Relaxed structures: I4/mmm Ba2HfS4(001) on I4/mmm Ba2ZrS4(001)

1 cell of Ba2HfS4(001) on 1 of Ba2ZrS4(001), with [100] along [010]; the film is strained by +0.7% and +0.7% in the plane and −0.2% along its normal. The learned potential PET-MAD placed the film on the substrate, for up to three pairs of terminations. DFT then relaxed up to 6 Å on each side of the interface, with the rest of the substrate held and the rest of the film rigid, and the same atoms of each slab alone.

The interface (12 Ba, 3 Hf, 24 S and 3 Zr atoms), relaxed in r2SCAN+rVV10:
42
Lattice="4.9585 0 0 0 4.9585 0 0 0 57.6" pbc="T T F"
S 4.952 4.953 6.611
Ba 2.486 2.478 7.046
Zr 0.003 4.956 9.149
S 0.006 2.477 9.185
S 2.48 4.956 9.184
Ba 2.479 2.479 11.421
S 0 0 11.764
S 2.479 2.479 14.487
Ba 0 0 14.83
S 2.479 0 17.066
S 0 2.479 17.066
Zr 2.479 2.479 17.066
Ba 0 0 19.303
S 2.479 2.479 19.646
S 0 0 22.369
Ba 2.479 2.479 22.712
S 2.478 0 24.94
S 0 2.479 24.94
Zr 4.957 4.958 24.944
Ba 2.478 2.48 27.173
S 0 0 27.515
S 2.479 2.482 30.235
Ba 4.957 4.956 30.574
S 2.479 0 32.781
Hf 2.478 2.479 32.783
S 4.957 2.479 32.781
Ba 0 0.002 35.007
S 2.479 2.481 35.331
S 0 0.002 38.078
Ba 2.479 2.481 38.403
S 2.477 0.001 40.631
Hf 4.957 0.002 40.631
S 0.001 2.481 40.631
Ba 2.479 2.481 42.859
S 4.958 0.002 43.184
S 2.479 2.481 45.931
Ba 0 0.002 46.256
S 2.485 0 48.477
S 0 2.479 48.477
Hf 2.479 2.479 48.517
Ba 0.004 0 50.599
S 2.474 2.477 51.029

The strained slab of I4/mmm Ba2HfS4(001) alone (6 Ba, 3 Hf and 12 S atoms), relaxed in r2SCAN+rVV10:
21
Lattice="4.9585 0 0 0 4.9585 0 0 0 34.56" pbc="T T F"
S 2.479 2.482 6.873
Ba 0.001 0.004 7.281
S 2.48 0.003 9.427
S 0 2.483 9.427
Hf 2.479 2.482 9.389
Ba 0 0.004 11.655
S 2.479 2.483 11.979
S 0 0.004 14.727
Ba 2.479 2.483 15.051
S 2.478 0.004 17.28
Hf 4.957 0.004 17.279
S 0.002 2.484 17.279
Ba 2.479 2.483 19.508
S 0 0.004 19.832
S 2.479 2.483 22.579
Ba 0 0.004 22.904
S 2.485 0.002 25.125
S 0.001 2.481 25.125
Hf 2.479 2.481 25.166
Ba 0.005 0.003 27.247
S 2.475 2.479 27.677
